Relaxed structures: F-43m InP(111)A on Fm-3m Li2O(111)

4 cells of InP(111)A on 7 of Li2O(111), with [1-10] along [2-31]; the film is strained by +2.6% and +2.6% in the plane and −1.5% along its normal. The learned potential PET-MAD placed the film on the substrate, for up to three pairs of terminations. DFT then relaxed up to 6 Å on each side of the interface, with the rest of the substrate held and the rest of the film rigid, and the same atoms of each slab alone.

The interface (28 In, 98 Li, 49 O and 28 P atoms), relaxed in r2SCAN+rVV10:
203
Lattice="-1.6139 8.3859 0 -6.4555 -5.5906 0 0 0 56" pbc="T T F"
Li -6.454 -3.729 7.618
Li -4.84 -0.934 7.618
Li -1.612 -0.934 7.618
Li -6.454 1.861 7.618
Li -3.226 1.861 7.618
Li -4.84 4.656 7.618
Li -1.612 4.656 7.618
O -4.839 -2.797 8.245
O -6.453 -0.001 8.245
O -3.225 -0.001 8.245
O -8.067 2.794 8.245
O -4.839 2.794 8.245
O -1.611 2.794 8.245
O -3.225 5.589 8.245
Li -6.451 -1.863 8.904
Li -3.223 -1.863 8.904
Li -4.837 0.932 8.904
Li -1.61 0.932 8.904
Li -6.451 3.727 8.904
Li -3.223 3.727 8.904
Li -1.61 6.522 8.904
Li -4.841 -2.798 10.215
Li -6.455 -0.002 10.215
Li -3.227 -0.002 10.215
Li -4.841 2.793 10.215
Li -1.613 2.793 10.215
Li -3.227 5.588 10.215
Li -1.613 8.383 10.215
O -6.451 -1.864 10.873
O -3.223 -1.864 10.873
O -4.837 0.931 10.873
O -1.609 0.931 10.873
O -6.451 3.726 10.873
O -3.223 3.726 10.873
O -1.609 6.522 10.873
Li -6.454 -3.729 11.519
Li -4.84 -0.934 11.519
Li -1.613 -0.934 11.519
Li -6.454 1.862 11.519
Li -3.227 1.862 11.519
Li -4.84 4.657 11.519
Li -1.613 4.657 11.519
Li -6.455 -1.863 12.825
Li -3.228 -1.863 12.825
Li -4.842 0.932 12.825
Li -1.614 0.932 12.825
Li -6.455 3.727 12.825
Li -3.228 3.727 12.825
Li -1.614 6.522 12.825
O -6.455 -3.727 13.483
O -4.842 -0.932 13.483
O -1.614 -0.932 13.483
O -6.455 1.863 13.483
O -3.228 1.863 13.483
O -4.842 4.659 13.483
O -1.614 4.659 13.483
Li -4.842 -2.795 14.142
Li -6.455 0 14.142
Li -3.228 0 14.142
Li 0 0 14.142
Li -4.842 2.795 14.142
Li -1.614 2.795 14.142
Li -3.228 5.591 14.142
Li -6.455 -3.727 15.46
Li -4.842 -0.932 15.46
Li -1.614 -0.932 15.46
Li -6.455 1.863 15.46
Li -3.228 1.863 15.46
Li -4.842 4.659 15.46
Li -1.614 4.659 15.46
O -4.842 -2.795 16.119
O -6.455 0 16.119
O -3.228 0 16.119
O 0 0 16.119
O -4.842 2.795 16.119
O -1.614 2.795 16.119
O -3.228 5.591 16.119
Li -6.455 -1.863 16.778
Li -3.228 -1.863 16.778
Li -4.842 0.932 16.778
Li -1.614 0.932 16.778
Li -6.455 3.727 16.778
Li -3.228 3.727 16.778
Li -1.614 6.522 16.778
Li -4.842 -2.795 18.095
Li -6.455 0 18.095
Li -3.228 0 18.095
Li 0 0 18.095
Li -4.842 2.795 18.095
Li -1.614 2.795 18.095
Li -3.228 5.591 18.095
O -6.455 -1.863 18.754
O -3.228 -1.863 18.754
O -4.842 0.932 18.754
O -1.614 0.932 18.754
O -6.455 3.727 18.754
O -3.228 3.727 18.754
O -1.614 6.522 18.754
Li -6.455 -3.727 19.413
Li -4.842 -0.932 19.413
Li -1.614 -0.932 19.413
Li -6.455 1.863 19.413
Li -3.228 1.863 19.413
Li -4.842 4.659 19.413
Li -1.614 4.659 19.413
Li -6.439 -1.858 20.733
Li -3.24 -1.851 20.732
Li -4.847 0.915 20.732
Li -1.625 0.926 20.719
Li -6.456 3.741 20.72
Li -3.228 3.728 20.735
Li -1.601 6.516 20.719
O -6.426 -3.708 21.359
O -1.645 -0.913 21.359
O -6.455 1.83 21.358
O -3.227 1.852 21.379
O -4.852 4.665 21.378
O -1.605 4.667 21.378
O -4.841 -0.931 21.488
Li -0.001 0.001 21.992
Li -4.871 2.762 21.995
Li -1.572 2.787 21.996
Li -3.241 5.635 21.995
Li -4.823 -2.785 22.085
Li -6.457 -0.019 22.087
Li -3.245 0.013 22.082
Li -6.444 -3.723 23.34
Li -1.623 -0.919 23.342
Li -6.461 1.854 23.338
Li -3.19 2.049 23.338
Li -4.696 4.533 23.334
Li -1.794 4.601 23.334
Li -4.842 -0.929 23.64
O 0 0.002 23.852
O -4.846 2.785 23.907
O -1.602 2.801 23.908
O -3.237 5.601 23.908
O -4.965 -2.824 24.278
O -3.14 -0.087 24.282
O -6.423 0.124 24.27
Li -1.468 1.023 24.648
Li -6.449 3.563 24.644
Li -1.759 6.601 24.642
Li -3.164 -2.11 24.709
Li -6.7 -1.79 24.706
Li -4.667 1.112 24.709
Li -3.224 3.728 25.13
In -5.408 -3.084 26.689
In -2.708 -0.334 26.689
In -6.434 0.647 26.701
P -0.015 0.01 26.988
P -4.128 1.692 27.131
P -0.997 3.979 27.128
P -4.567 5.538 27.132
In -0.013 0.004 29.608
In -4.093 1.432 29.679
In -0.817 4.137 29.681
In -4.8 5.617 29.681
P -4.849 -0.929 30.463
P -1.65 1.826 30.468
P -5.683 3.306 30.468
P -2.381 6.058 30.466
In -4.855 -0.938 33.019
In -1.627 1.857 33.019
In -5.662 3.255 33.019
In -2.434 6.05 33.019
P -5.661 -3.268 33.814
P -2.433 -0.473 33.814
P -6.468 0.925 33.814
P -3.24 3.72 33.814
In -5.662 -3.268 36.368
In -2.434 -0.472 36.368
In -6.469 0.925 36.368
In -3.241 3.721 36.368
P -3.24 -2.802 37.162
P -0.012 -0.007 37.162
P -4.047 1.391 37.162
P -0.819 4.186 37.162
In -3.241 -2.802 39.716
In -0.013 -0.006 39.716
In -4.048 1.391 39.716
In -0.82 4.187 39.716
P -4.854 -0.939 40.51
P -1.626 1.857 40.51
P -5.661 3.254 40.51
P -2.433 6.05 40.51
In -4.855 -0.938 43.064
In -1.627 1.857 43.064
In -5.662 3.255 43.064
In -2.434 6.05 43.064
P -5.664 -3.264 43.774
P -6.469 0.92 43.773
P -3.235 3.721 43.774
P -2.432 -0.473 44.038
In -5.777 -3.132 46.307
In -6.529 0.761 46.306
In -3.069 3.755 46.307
In -2.438 -0.468 46.724
P -4.146 1.502 47.19
P -7.936 2.818 47.194
P -4.903 5.447 47.196
P -0.82 4.188 47.39
In -5.659 3.253 48.447

The strained slab of F-43m InP(111)A alone (28 In and 28 P atoms), relaxed in r2SCAN+rVV10:
56
Lattice="-1.6139 8.3859 0 -6.4555 -5.5906 0 0 0 34.56" pbc="T T F"
In -5.594 -3.074 6.544
In -2.606 -0.477 6.543
In -6.336 0.814 6.542
P -3.957 1.655 6.616
P -1.037 4.162 6.617
P -4.699 5.432 6.617
P -0.005 0.016 6.673
In -3.223 -2.789 9.203
In -4.034 1.433 9.202
In -0.827 4.207 9.203
In -0.005 0.017 9.282
P -4.846 -0.911 10.04
P -1.621 1.886 10.046
P -5.648 3.282 10.047
P -2.427 6.069 10.046
In -4.849 -0.918 12.598
In -1.621 1.877 12.598
In -5.656 3.275 12.598
In -2.428 6.07 12.598
P -5.655 -3.248 13.393
P -2.427 -0.452 13.393
P -6.462 0.945 13.393
P -3.234 3.74 13.393
In -5.656 -3.247 15.947
In -2.428 -0.452 15.947
In -6.463 0.946 15.947
In -3.235 3.741 15.947
P -3.234 -2.782 16.741
P -0.006 0.013 16.741
P -4.041 1.411 16.741
P -0.813 4.206 16.741
In -3.235 -2.781 19.295
In -0.007 0.014 19.295
In -4.042 1.412 19.295
In -0.814 4.207 19.295
P -4.848 -0.918 20.089
P -1.62 1.877 20.089
P -5.655 3.275 20.089
P -2.427 6.07 20.089
In -4.849 -0.918 22.643
In -1.621 1.877 22.643
In -5.656 3.275 22.643
In -2.428 6.07 22.643
P -5.658 -3.244 23.353
P -6.463 0.941 23.352
P -3.229 3.741 23.353
P -2.426 -0.453 23.617
In -5.771 -3.112 25.886
In -6.523 0.782 25.885
In -3.063 3.776 25.886
In -2.432 -0.448 26.302
P -4.14 1.523 26.769
P -7.93 2.838 26.773
P -4.897 5.468 26.775
P -0.814 4.208 26.969
In -5.653 3.274 28.026

The interface (28 In, 98 Li, 49 O and 28 P atoms), relaxed in r2SCAN+rVV10:
203
Lattice="-1.6139 8.3859 0 -6.4555 -5.5906 0 0 0 56" pbc="T T F"
Li -6.454 -3.729 7.467
Li -4.84 -0.934 7.467
Li -1.612 -0.934 7.467
Li -6.454 1.861 7.467
Li -3.226 1.861 7.467
Li -4.84 4.656 7.467
Li -1.612 4.656 7.467
O -4.839 -2.797 8.094
O -6.453 -0.001 8.094
O -3.225 -0.001 8.094
O -8.067 2.794 8.094
O -4.839 2.794 8.094
O -1.611 2.794 8.094
O -3.225 5.589 8.094
Li -6.451 -1.863 8.753
Li -3.223 -1.863 8.753
Li -4.837 0.932 8.753
Li -1.61 0.932 8.753
Li -6.451 3.727 8.753
Li -3.223 3.727 8.753
Li -1.61 6.522 8.753
Li -4.841 -2.798 10.064
Li -6.455 -0.002 10.064
Li -3.227 -0.002 10.064
Li -4.841 2.793 10.064
Li -1.613 2.793 10.064
Li -3.227 5.588 10.064
Li -1.613 8.383 10.064
O -6.451 -1.864 10.722
O -3.223 -1.864 10.722
O -4.837 0.931 10.722
O -1.609 0.931 10.722
O -6.451 3.726 10.722
O -3.223 3.726 10.722
O -1.609 6.522 10.722
Li -6.454 -3.729 11.368
Li -4.84 -0.934 11.368
Li -1.613 -0.934 11.368
Li -6.454 1.862 11.368
Li -3.227 1.862 11.368
Li -4.84 4.657 11.368
Li -1.613 4.657 11.368
Li -6.455 -1.863 12.674
Li -3.228 -1.863 12.674
Li -4.842 0.932 12.674
Li -1.614 0.932 12.674
Li -6.455 3.727 12.674
Li -3.228 3.727 12.674
Li -1.614 6.522 12.674
O -6.455 -3.727 13.332
O -4.842 -0.932 13.332
O -1.614 -0.932 13.332
O -6.455 1.863 13.332
O -3.228 1.863 13.332
O -4.842 4.659 13.332
O -1.614 4.659 13.332
Li -4.842 -2.795 13.991
Li -6.455 0 13.991
Li -3.228 0 13.991
Li 0 0 13.991
Li -4.842 2.795 13.991
Li -1.614 2.795 13.991
Li -3.228 5.591 13.991
Li -6.455 -3.727 15.309
Li -4.842 -0.932 15.309
Li -1.614 -0.932 15.309
Li -6.455 1.863 15.309
Li -3.228 1.863 15.309
Li -4.842 4.659 15.309
Li -1.614 4.659 15.309
O -4.842 -2.795 15.968
O -6.455 0 15.968
O -3.228 0 15.968
O 0 0 15.968
O -4.842 2.795 15.968
O -1.614 2.795 15.968
O -3.228 5.591 15.968
Li -6.455 -1.863 16.627
Li -3.228 -1.863 16.627
Li -4.842 0.932 16.627
Li -1.614 0.932 16.627
Li -6.455 3.727 16.627
Li -3.228 3.727 16.627
Li -1.614 6.522 16.627
Li -4.842 -2.795 17.944
Li -6.455 0 17.944
Li -3.228 0 17.944
Li 0 0 17.944
Li -4.842 2.795 17.944
Li -1.614 2.795 17.944
Li -3.228 5.591 17.944
O -6.455 -1.863 18.603
O -3.228 -1.863 18.603
O -4.842 0.932 18.603
O -1.614 0.932 18.603
O -6.455 3.727 18.603
O -3.228 3.727 18.603
O -1.614 6.522 18.603
Li -6.455 -3.727 19.262
Li -4.842 -0.932 19.262
Li -1.614 -0.932 19.262
Li -6.455 1.863 19.262
Li -3.228 1.863 19.262
Li -4.842 4.659 19.262
Li -1.614 4.659 19.262
Li -6.454 -1.863 20.582
Li -3.223 -1.879 20.572
Li -4.858 0.936 20.572
Li -1.602 0.944 20.572
Li -6.455 3.727 20.569
Li -3.228 3.725 20.583
Li -1.615 6.524 20.583
O -6.445 -3.718 21.214
O -6.468 1.869 21.213
O -4.839 4.646 21.214
O -1.614 4.659 21.211
O -4.816 -0.924 21.259
O -1.633 -0.913 21.26
O -3.234 1.838 21.26
Li -3.227 0 21.817
Li -4.81 -2.794 21.891
Li -6.452 0.008 21.891
Li -0.015 0.028 21.891
Li -4.857 2.769 21.891
Li -1.609 2.79 21.891
Li -3.236 5.59 21.891
Li -6.404 -3.676 23.178
Li -6.524 1.883 23.178
Li -4.824 4.591 23.179
Li -1.614 4.66 23.186
Li -4.916 -0.977 23.281
Li -1.535 -0.972 23.281
Li -3.231 1.951 23.282
O -6.459 0.022 23.812
O -1.593 2.789 23.814
O -3.244 5.578 23.814
O -6.447 -5.572 23.863
O -4.83 -2.808 23.864
O -4.86 2.794 23.864
O -3.227 -0.001 24.152
Li -3.219 -2.172 24.627
Li -6.544 -1.812 24.647
Li -5.118 1.082 24.63
Li -1.344 1.097 24.628
Li -6.455 3.728 24.596
Li -3.141 3.78 24.646
Li -1.612 6.421 24.648
P -3.225 0.008 25.841
In -1.613 4.662 27.117
In -3.964 -2.106 27.687
In -1.023 0.422 27.692
In -4.688 1.703 27.693
P -6.451 3.734 28.033
P -5.761 -0.484 28.472
P -2.377 2.445 28.477
P -3.154 6.435 28.471
In -6.457 3.723 30.804
In -5.656 -0.473 30.993
In -2.421 2.329 30.996
In -3.224 6.513 30.993
P -6.456 -2.8 31.738
P -3.229 -0.005 31.738
P -7.263 1.393 31.738
P -4.036 4.188 31.738
In -6.457 -2.8 34.292
In -3.23 -0.004 34.292
In -7.264 1.393 34.292
In -4.037 4.189 34.292
P -4.036 -2.334 35.086
P -0.808 0.461 35.086
P -4.843 1.859 35.086
P -1.615 4.654 35.086
In -4.037 -2.334 37.64
In -0.809 0.461 37.64
In -4.843 1.859 37.64
In -1.616 4.654 37.64
P -5.65 -0.471 38.434
P -2.422 2.324 38.434
P -6.456 3.722 38.434
P -3.229 6.517 38.434
In -5.65 -0.47 40.988
In -2.423 2.325 40.988
In -6.457 3.723 40.988
In -3.23 6.518 40.988
P -6.456 -2.8 41.783
P -3.229 -0.005 41.783
P -7.263 1.393 41.783
P -4.036 4.188 41.783
In -6.461 -2.792 44.319
In -3.246 0.017 44.343
In -7.25 1.402 44.344
In -4.046 4.178 44.344
P -4.015 -2.322 45.136
P -0.82 0.444 45.135
P -4.846 1.866 45.107
P -1.636 4.678 45.139
In -4.524 -2.418 47.638
In -0.659 0.929 47.638
In -1.301 4.283 47.64
In -4.854 1.872 47.673
P -5.644 -0.423 48.686
P -2.473 2.32 48.694
P -6.439 3.699 48.691

The strained slab of F-43m InP(111)A alone (28 In and 28 P atoms), relaxed in r2SCAN+rVV10:
56
Lattice="-1.6139 8.3859 0 -6.4555 -5.5906 0 0 0 35.84" pbc="T T F"
P -3.221 0.025 6.45
In -3.935 -2.039 8.002
In -1.072 0.431 8.007
In -4.658 1.673 8.008
P -6.448 3.752 8.544
In -1.612 4.669 8.947
P -5.656 -0.449 9.121
P -2.416 2.349 9.132
P -3.213 6.533 9.122
In -6.45 3.742 11.296
In -5.651 -0.452 11.654
In -2.412 2.353 11.661
In -3.217 6.531 11.655
P -6.45 -2.78 12.366
P -3.222 0.015 12.366
P -7.257 1.413 12.366
P -4.029 4.208 12.366
In -6.451 -2.779 14.92
In -3.223 0.016 14.92
In -7.258 1.414 14.92
In -4.03 4.209 14.92
P -4.029 -2.314 15.714
P -0.801 0.481 15.714
P -4.836 1.879 15.714
P -1.608 4.674 15.714
In -4.03 -2.313 18.268
In -0.802 0.482 18.268
In -4.837 1.88 18.268
In -1.609 4.675 18.268
P -5.643 -0.45 19.062
P -2.415 2.345 19.062
P -6.45 3.743 19.062
P -3.222 6.538 19.062
In -5.644 -0.45 21.616
In -2.416 2.345 21.616
In -6.451 3.743 21.616
In -3.223 6.538 21.616
P -6.45 -2.78 22.411
P -3.222 0.015 22.411
P -7.257 1.413 22.411
P -4.029 4.208 22.411
In -6.454 -2.772 24.948
In -3.24 0.038 24.971
In -7.243 1.422 24.972
In -4.04 4.199 24.972
P -4.839 1.886 25.735
P -4.008 -2.302 25.764
P -0.813 0.464 25.763
P -1.629 4.699 25.767
In -4.517 -2.398 28.266
In -0.652 0.949 28.266
In -4.847 1.892 28.302
In -1.295 4.303 28.268
P -5.638 -0.402 29.314
P -2.466 2.341 29.323
P -6.432 3.72 29.319
